Relaxed structures from a DFT study of a regular O atom near the interface of amorphous Al2O3 on amorphous In3GaZn2O8

They can include metastable forms and reference structures, such as a clean host or a free molecule. Learned potentials proposed many of the starting structures, and made any amorphous part.

A reaction's end (Al52Ga10HIn30O158Zn20, charge +1), relaxed in HSE06:
271
Lattice="11 0 0 0 11 0 0 0 26.1985" pbc="T T T"
O 0.315 10.056 0.205
O 7.523 9.462 0.257
In 8.247 3.519 0.383
In 2.566 3.765 0.645
O 5.533 7.175 0.619
Zn 6.897 0.219 0.8
Zn 3.583 0.339 0.758
O 9.214 5.177 1.036
Ga 5.734 5.293 1.041
In 3.462 7.466 1.087
O 1.309 7.71 1.139
In 9.371 9.094 1.079
O 5.978 3.201 1.152
O 3.86 5.227 1.411
In 0.076 6.023 1.4
Zn 0.05 2.43 1.599
O 9.181 2.262 1.711
O 3.263 9.679 1.743
O 3.3 2.041 1.912
Zn 1.324 9.697 1.94
O 1.035 3.99 2.268
O 9.447 7.498 2.419
O 5.851 0.124 2.452
O 0.852 0.793 2.547
O 8.853 10.498 2.59
Zn 8.441 5.739 2.726
In 5.346 2.13 2.781
O 6.495 5.665 2.779
O 3.915 7.282 3.147
Ga 2.334 1.518 3.44
Zn 4.146 5.201 3.4
Ga 10.329 0.096 3.49
Zn 8.879 2.724 3.534
O 0.573 6.525 3.619
O 0.253 9.449 3.637
In 4.274 9.45 3.562
O 7.159 1.973 3.946
O 9.426 4.511 4.029
Ga 10.203 7.748 4.119
In 7.265 10.695 4.15
O 4.706 3.513 4.208
O 6.131 8.934 4.229
O 3.511 0.346 4.283
In 0.634 4.466 4.298
Zn 2.326 7.116 4.296
O 10.04 1.482 4.614
In 6.421 6.911 4.609
O 1.752 2.569 4.84
O 2.672 5.278 4.817
O 8.536 7.152 5.023
O 2.975 8.702 5.25
Zn 1.208 9.485 5.369
In 6.348 2.895 5.615
O 8.809 10.178 5.612
O 6.851 5.005 5.697
O 10.843 8.122 5.905
Zn 4.329 0.491 6.023
O 6.342 0.49 5.983
In 3.16 3.775 6.042
In 8.964 5.016 6.06
O 0.103 4.87 6.284
O 5.195 6.96 6.339
In 9.155 1.065 6.477
Zn 1.143 1.585 6.48
O 4.562 2.374 6.604
O 8.135 2.968 6.763
In 8.872 8.422 6.841
O 1.228 10.662 6.847
Zn 0.392 6.593 7.056
In 3.912 8.297 7.151
Zn 5.878 5.466 7.342
O 10.625 1.962 7.538
O 9.369 6.456 7.646
O 2.148 2.834 7.666
O 4.311 10.35 7.654
O 1.812 7.789 7.884
O 7.209 8.794 8.049
In 6.443 10.793 7.986
O 4.238 4.649 8.197
Ga 0.973 9.498 8.209
O 8.346 0.585 8.379
In 3.994 2.555 8.645
O 10.233 9.211 8.834
In 7.804 2.802 8.87
O 6.883 4.849 8.939
O 5.941 1.798 8.981
In 0.432 3.027 9.081
Zn 8.693 5.62 9.26
O 4.39 8.091 9.273
O 9.502 3.856 9.68
Zn 2.341 7.502 9.813
O 1.877 9.756 9.808
In 3.968 10.161 9.899
In 6.607 8.228 9.959
In 9.38 0.073 10.091
O 3.386 1.242 10.141
In 4.91 5.255 10.06
O 6.071 10.283 10.185
O 1.959 3.716 10.347
O 10.923 1.368 10.357
O 8.557 7.228 10.419
Ga 10.213 8.074 10.367
O 0.597 6.93 10.622
Zn 1.531 0.448 10.72
O 8.063 1.632 10.844
Zn 6.114 1.328 10.912
O 4.873 3.418 11.134
O 3.265 6.3 11.065
O 6.055 6.562 11.161
O 9.897 9.543 11.523
Ga 3.008 2.694 11.587
In 9.289 2.939 11.835
In 1.492 5.293 11.831
H 5.206 3.637 12.028
O 3.694 9.556 12.026
Zn 7.923 6.385 12.142
In 4.492 7.509 12.307
O 2.092 1.266 12.372
O 10.909 3.985 12.375
O 7.972 4.504 12.532
O 5.356 1.216 12.681
O 6.22 8.614 12.696
O 2.889 4.03 12.86
Zn 5.42 10.342 12.919
O 10.015 1.436 13.331
Ga 9.909 8.988 13.305
O 8.673 7.605 13.487
Ga 0.828 1.432 13.653
O 0.602 8.38 13.734
In 2.424 9.449 13.676
O 5.663 3.871 14.036
O 0.913 5.673 13.971
O 3.404 7.543 14.002
Al 10.974 4.223 14.108
Ga 5.906 2.029 14.216
Al 7.535 4.208 14.22
Zn 3.82 4.427 14.412
O 7.69 2.427 14.498
In 7.12 8.529 14.592
O 1.304 10.939 14.606
O 6.326 10.468 14.714
O 0.932 2.896 14.751
O 9.398 9.94 14.826
O 9.434 4.527 14.912
Al 0.729 7.075 14.932
In 9.126 1.088 15.231
O 7.25 5.673 15.309
O 3.049 9.379 15.728
O 10.18 7.244 15.831
O 5.233 1.589 15.93
O 4.043 5.764 15.892
Al 8.955 5.942 15.895
Al 3.623 7.629 15.854
O 5.613 7.682 15.936
O 1.904 6.87 16.199
Al 6.128 0.078 16.33
O 3.006 3.533 16.282
Al 9.754 8.951 16.3
Al 1.811 10.518 16.3
Al 5.762 5.861 16.379
Al 1.201 2.648 16.515
O 8.06 8.483 16.613
O 10.366 2.078 16.686
Al 2.358 5.195 16.705
O 7.811 0.416 16.804
O 2.035 1.15 16.893
O 0.266 9.709 16.948
Al 4.524 2.872 16.976
O 0.636 4.317 17.052
O 5.734 4.178 17.184
Al 9.761 3.569 17.435
O 5.475 9.846 17.403
O 8.87 5.14 17.468
Al 6.523 8.278 17.488
O 8.026 2.887 17.862
O 6.613 6.407 17.947
O 3.828 7.75 17.86
Al 7.254 4.466 18.097
O 2.567 10.261 18.213
Al 4.062 9.403 18.346
Al 7.897 1.233 18.366
O 4.186 2.043 18.466
O 2.528 5.312 18.455
Al 2.518 1.141 18.725
Al 0.808 9.625 18.686
O 1.405 2.585 18.819
Al 2.686 6.971 18.957
Al 1.085 4.385 19.091
O 6.442 0.618 19.168
O 10.179 3.505 19.209
O 1.305 8.007 19.17
O 6.787 8.547 19.244
O 10.133 9.105 19.29
O 9.314 0.895 19.374
O 0.01 5.764 19.453
O 0.77 0.218 19.569
Al 10.869 1.862 19.558
Al 7.185 6.817 19.687
O 7.474 4.773 19.855
Al 10.637 7.45 19.916
Al 5.051 1.564 19.977
Al 9.407 5.058 19.978
O 8.897 6.824 20.029
O 4.497 9.384 20.137
Al 6.345 10.009 20.288
Al 9.454 10.367 20.27
O 3.329 0.898 20.403
O 3.406 6.798 20.553
O 1.812 4.334 20.907
O 5.903 6.415 20.872
O 5.882 2.866 20.97
O 7.939 10.228 21.062
O 0.42 1.915 21.289
Al 6.101 4.665 21.326
Al 4.795 7.792 21.293
O 5.542 0.396 21.391
Al 0.921 0.201 21.475
Al 3.763 10.501 21.483
O 9.802 4.652 21.649
O 0.118 7.441 21.629
O 2.046 9.841 21.558
Al 2.912 5.52 21.653
O 10.376 10.422 21.747
O 6.128 8.821 21.96
Al 1.346 3.116 22.091
O 4.328 4.596 22.223
Al 6.472 1.713 22.3
Al 1.663 8.168 22.392
Al 0.077 5.772 22.533
O 3.589 8.286 22.58
Al 7.518 9.595 22.649
O 8.13 2.306 22.7
O 7.144 4.867 22.835
O 1.853 6.323 22.81
O 2.726 2.424 23.015
Al 8.782 4.105 22.988
O 0.61 4.064 23.334
O 3.946 10.929 23.293
O 0.977 0.421 23.44
Al 10.404 10.001 23.436
Al 4.108 3.407 23.519
O 8.93 8.909 23.472
O 7.004 0.098 23.571
O 5.548 2.389 23.694
O 9.783 5.9 23.775
Al 2.611 0.865 23.878
O 0.695 8.808 23.863
O 4.963 6.454 24.099
Al 6.504 5.769 24.238
Al 4.096 7.92 24.209
Al 8.487 1.484 24.254
Al 5.378 10.816 24.338
Al 9.2 7.389 24.416
O 9.79 0.32 24.568
O 9.31 3.369 24.607
O 7.507 7.12 24.841
O 5.34 9.112 24.811
Al 0.044 3.834 24.959
O 3.979 3.39 25.304
O 2.773 8.057 25.348
Al 0.493 0.595 25.351
O 2.311 0.608 25.552
Al 5.657 2.589 25.596
O 6.561 4.619 25.586
Al 0.969 8.407 25.619
O 7.425 1.792 25.656
O 5.162 0.761 25.833
O 0.422 2.315 25.848
O 10.21 7.772 25.805
Al 6.496 8.214 25.812
O 0.987 4.927 25.976

A reaction's end (Al52Ga10HIn30O158Zn20, charge +1), relaxed in HSE06:
271
Lattice="11 0 0 0 11 0 0 0 26.1985" pbc="T T T"
O 7.533 9.472 0.209
O 0.299 10.07 0.172
In 8.237 3.497 0.394
O 5.54 7.146 0.619
Zn 3.631 0.29 0.745
In 2.598 3.669 0.712
Zn 6.9 0.234 0.758
Ga 5.72 5.254 1.05
In 9.389 9.179 1.012
O 9.155 5.16 1.06
In 3.473 7.448 1.091
O 1.325 7.776 1.111
O 5.995 3.175 1.166
In 10.917 6.228 1.222
O 3.852 5.183 1.441
Zn 0.046 2.277 1.573
O 9.186 2.223 1.701
O 3.3 9.632 1.72
O 3.394 1.939 1.875
Zn 1.363 9.729 1.932
O 9.429 7.528 2.288
O 5.882 0.105 2.404
O 1.331 3.408 2.499
O 0.886 0.67 2.564
O 8.851 10.508 2.562
In 5.338 2.092 2.804
O 6.488 5.604 2.768
Zn 8.439 5.683 2.786
O 3.904 7.242 3.145
Ga 2.28 1.669 3.414
Zn 4.088 5.128 3.445
O 0.538 6.381 3.434
Ga 10.345 0.02 3.479
Zn 8.856 2.617 3.536
O 0.22 9.355 3.597
In 4.194 9.457 3.596
O 7.128 1.932 3.982
O 9.447 4.394 3.992
Ga 10.22 7.66 3.976
In 7.225 10.661 4.076
Zn 2.265 7.042 4.209
O 6.072 8.925 4.225
O 3.523 0.404 4.251
O 4.666 3.449 4.272
In 0.637 4.363 4.263
In 6.336 6.877 4.497
O 10.065 1.394 4.624
O 2.597 5.216 4.819
O 8.51 7.006 4.801
O 1.75 2.494 5.015
O 2.805 8.678 5.164
Zn 1.072 9.457 5.388
O 8.761 10.05 5.53
In 6.296 2.845 5.678
O 6.839 4.955 5.723
O 10.811 7.952 5.781
O 6.338 0.434 5.983
Zn 4.287 0.479 6.026
In 8.95 4.87 6.008
O 4.915 6.82 6.024
In 3.116 3.776 6.169
O 0.092 4.763 6.248
In 9.171 0.873 6.425
Zn 1.018 1.605 6.612
In 8.857 8.201 6.611
O 4.538 2.307 6.749
O 8.168 2.842 6.651
O 0.866 10.649 6.852
Zn 0.362 6.477 7.033
In 3.738 8.133 7.022
Zn 5.736 5.574 7.218
O 4.305 10.127 7.487
O 9.354 6.325 7.575
O 10.401 1.992 7.704
O 7.124 8.382 7.654
In 6.496 10.342 7.742
O 2.06 2.779 7.811
O 1.665 7.761 7.848
O 4.089 4.701 8.043
Ga 0.862 9.479 8.248
O 8.278 0.361 8.355
In 8.382 2.472 8.73
In 3.975 2.638 8.771
O 6.603 5.583 8.932
O 10.151 9.186 8.919
O 6.337 2.834 9.065
H 6.347 3.821 9.068
O 4.315 7.767 9.078
In 0.451 3.035 9.216
Zn 8.617 5.574 9.211
In 6.552 7.764 9.604
O 9.51 3.91 9.726
Zn 2.155 7.584 9.835
O 1.918 9.672 9.759
O 6.154 9.866 9.821
In 4.075 9.965 9.755
O 3.562 0.971 9.875
In 4.55 5.478 10.002
In 9.384 10.981 10.17
O 0.021 1.223 10.303
O 1.848 3.913 10.435
O 8.476 7.131 10.432
Ga 10.068 8.04 10.418
Zn 1.774 0.5 10.62
O 0.455 6.926 10.645
O 4.53 3.456 10.748
O 8.105 1.634 10.827
Zn 6.132 2.232 11.066
O 3.089 6.508 11.147
O 5.902 6.523 11.291
O 9.817 9.49 11.593
Ga 2.971 3.034 11.697
In 1.347 5.47 11.933
In 9.215 2.944 11.983
O 3.73 9.62 11.988
Zn 7.768 6.426 12.2
O 2.173 1.483 12.271
O 10.859 3.999 12.449
In 4.511 7.592 12.374
O 5.489 1.36 12.639
O 7.903 4.512 12.602
O 6.216 8.714 12.789
Zn 5.523 10.476 12.771
O 2.872 4.327 12.949
O 10.07 1.422 13.321
Ga 9.89 8.96 13.364
Ga 0.894 1.512 13.58
O 8.639 7.593 13.56
In 2.47 9.48 13.671
O 0.614 8.447 13.793
O 0.779 5.764 14.02
O 3.393 7.584 14.046
Al 10.947 4.26 14.181
Ga 5.959 2.008 14.284
O 5.696 3.86 14.289
Al 7.517 4.232 14.315
O 1.414 0.037 14.545
O 7.763 2.434 14.463
Zn 3.907 4.524 14.454
In 7.113 8.654 14.636
O 0.959 2.938 14.742
O 6.343 10.636 14.711
O 9.398 9.971 14.854
O 9.42 4.536 15.022
Al 0.722 7.155 15.006
In 9.179 1.112 15.245
O 7.259 5.72 15.375
O 3.059 9.43 15.748
Al 8.952 6.013 15.943
O 10.178 7.316 15.904
Al 3.635 7.686 15.891
O 5.265 1.639 16.004
O 4.058 5.832 15.955
O 5.623 7.744 15.968
O 1.915 6.916 16.239
O 3.022 3.586 16.305
Al 1.833 10.591 16.272
Al 6.162 0.138 16.373
Al 5.776 5.92 16.43
Al 9.749 9.022 16.355
Al 1.231 2.701 16.509
O 8.054 8.565 16.646
O 10.397 2.128 16.689
Al 2.377 5.241 16.732
O 7.857 0.457 16.828
O 2.055 1.204 16.896
O 0.29 9.79 16.933
Al 4.547 2.942 17
O 0.651 4.368 17.042
O 5.738 4.25 17.266
Al 9.785 3.639 17.413
O 5.491 9.898 17.424
O 8.894 5.218 17.528
Al 6.527 8.331 17.518
O 8.05 2.949 17.845
O 3.839 7.806 17.885
O 6.635 6.474 17.984
Al 7.279 4.522 18.128
O 2.583 10.325 18.229
Al 7.922 1.302 18.372
Al 4.07 9.461 18.356
O 4.191 2.107 18.485
O 2.534 5.356 18.482
Al 2.539 1.199 18.728
Al 0.832 9.685 18.675
O 1.425 2.636 18.835
Al 2.691 7.019 18.97
Al 1.092 4.429 19.113
O 6.46 0.682 19.164
O 10.203 3.559 19.201
O 1.317 8.067 19.175
O 6.805 8.604 19.27
O 10.14 9.152 19.256
O 9.328 0.957 19.386
O 0.028 5.819 19.461
O 0.774 0.266 19.575
Al 10.886 1.917 19.564
Al 7.208 6.876 19.713
O 7.502 4.818 19.884
Al 10.654 7.504 19.919
Al 5.065 1.621 19.979
Al 9.43 5.105 19.983
O 8.918 6.877 20.067
O 4.514 9.434 20.144
Al 6.362 10.071 20.29
Al 9.473 10.414 20.253
O 3.343 0.949 20.412
O 3.413 6.841 20.564
O 1.802 4.382 20.942
O 5.919 6.461 20.886
O 5.902 2.917 20.968
O 7.963 10.269 21.059
O 0.428 1.958 21.3
Al 6.126 4.71 21.331
Al 4.81 7.838 21.292
O 5.567 0.449 21.387
Al 0.941 0.242 21.474
Al 3.778 10.549 21.474
O 0.146 7.478 21.633
O 2.069 9.878 21.552
O 9.847 4.667 21.651
Al 2.93 5.557 21.664
O 10.401 10.441 21.729
O 6.138 8.869 21.968
Al 1.352 3.15 22.122
O 4.341 4.627 22.227
Al 6.487 1.769 22.293
Al 1.693 8.204 22.383
Al 0.108 5.795 22.533
O 3.606 8.309 22.585
Al 7.54 9.623 22.638
O 8.151 2.334 22.697
O 7.175 4.892 22.838
O 1.871 6.357 22.828
O 2.748 2.449 23.017
Al 8.817 4.136 22.999
O 3.976 10.95 23.278
O 1.007 0.463 23.422
O 0.65 4.096 23.395
Al 10.407 10.001 23.406
Al 4.12 3.44 23.527
O 8.943 8.907 23.456
O 7.033 0.114 23.571
O 5.566 2.432 23.689
O 9.794 5.908 23.763
Al 2.647 0.886 23.876
O 0.724 8.854 23.852
O 4.979 6.454 24.101
Al 8.49 1.48 24.235
Al 6.514 5.76 24.25
Al 4.114 7.918 24.203
Al 5.403 10.806 24.32
Al 9.199 7.39 24.393
O 9.801 0.317 24.531
O 9.329 3.381 24.621
O 5.353 9.107 24.811
O 7.523 7.107 24.855
Al 0.058 3.805 25.004
Al 0.519 0.578 25.297
O 3.973 3.385 25.312
O 2.792 8.043 25.336
O 2.335 0.557 25.537
O 7.44 1.79 25.641
Al 5.663 2.597 25.591
O 6.539 4.59 25.579
Al 1.018 8.457 25.595
O 5.178 0.763 25.797
O 0.444 2.27 25.835
O 10.251 7.751 25.771
Al 6.5 8.2 25.818
O 0.925 4.83 26.172
